Relaxed surfaces of Si3As (C2/m)

Miller indices refer to the conventional cell with roughly a = 16.6 Å, b = 3.8 Å, c = 11.6 Å, beta = 102.2°. A slab's termination, or an adsorbate's site, needn't be the most stable one. Unless it was free, the lattice is the bulk crystal's, which may come from another functional.

A (001) slab (4 As and 12 Si atoms), relaxed in r2SCAN:
16
Lattice="3.77 0 0 -1.885 8.2478 0 0 0 22.885" pbc="T T F"
Si 0 3.285 7.096
As 1.885 4.728 7.104
As 1.885 0.058 7.886
Si 0 1.418 8.466
Si 1.885 5.426 9.404
Si 0 6.769 9.715
Si 0 2.335 10.625
Si 1.885 3.663 10.946
Si 0 7.566 11.939
Si 0 0.645 12.26
Si 1.885 4.459 13.17
Si 0 5.802 13.481
Si 0 1.562 14.419
As 1.885 2.922 14.999
As 0 6.501 15.781
Si 1.885 7.943 15.789
